Relaxed surfaces of MnAs2 (Pnnm)

Miller indices refer to the conventional cell with roughly a = 5.5 Å, b = 6.3 Å, c = 3.1 Å. A slab's termination, or an adsorbate's site, needn't be the most stable one. Unless it was free, the lattice is the bulk crystal's, which may come from another functional.

A (101) slab (40 As and 20 Mn atoms), relaxed in r2SCAN:
60
Lattice="8.7362 0 0 -0.0267 8.7745 0 0 0 26.9315" pbc="T T F"
As 3.65 1.847 7.107
As 8.005 6.234 7.107
As 6.897 0.704 7.18
As 2.516 5.092 7.18
Mn 5.834 2.843 7.757
Mn 1.525 2.89 7.772
Mn 1.453 7.23 7.757
Mn 5.88 7.277 7.772
As 0.354 0.665 8.113
As 8.05 4.013 8.051
As 4.709 5.052 8.113
As 3.668 8.401 8.051
As 5.602 1.994 10.084
As 2.331 3.104 10.087
As 1.221 6.382 10.084
As 6.686 7.492 10.087
Mn 0.109 4.193 10.511
Mn 4.514 4.213 10.543
Mn 0.132 8.601 10.543
Mn 4.464 8.58 10.511
As 2.331 0.909 11.108
As 7.789 1.999 11.1
As 6.686 5.297 11.108
As 3.407 6.386 11.1
As 5.273 0.122 12.903
As 4.184 3.42 12.922
As 0.892 4.509 12.903
As 8.539 7.807 12.922
Mn 3.088 1.232 13.466
Mn 7.456 1.232 13.466
Mn 3.075 5.62 13.466
Mn 7.443 5.62 13.466
As 0.903 2.343 14.028
As 6.347 3.432 14.009
As 5.258 6.73 14.028
As 1.965 7.819 14.009
As 7.123 0.466 15.831
As 3.844 1.555 15.823
As 2.742 4.853 15.831
As 8.199 5.943 15.823
Mn 6.017 2.639 16.388
Mn 1.685 2.659 16.421
Mn 1.635 7.026 16.388
Mn 6.04 7.047 16.421
As 0.573 0.47 16.848
As 8.199 3.748 16.844
As 4.928 4.858 16.848
As 3.818 8.135 16.844
As 5.822 1.8 18.818
As 1.44 6.187 18.818
As 2.481 2.839 18.881
As 6.835 7.226 18.881
Mn 0.269 3.962 19.159
Mn 4.697 4.009 19.174
Mn 4.624 8.349 19.159
Mn 0.315 8.396 19.174
As 2.525 0.618 19.825
As 8.015 1.761 19.751
As 6.88 5.006 19.825
As 3.634 6.148 19.751
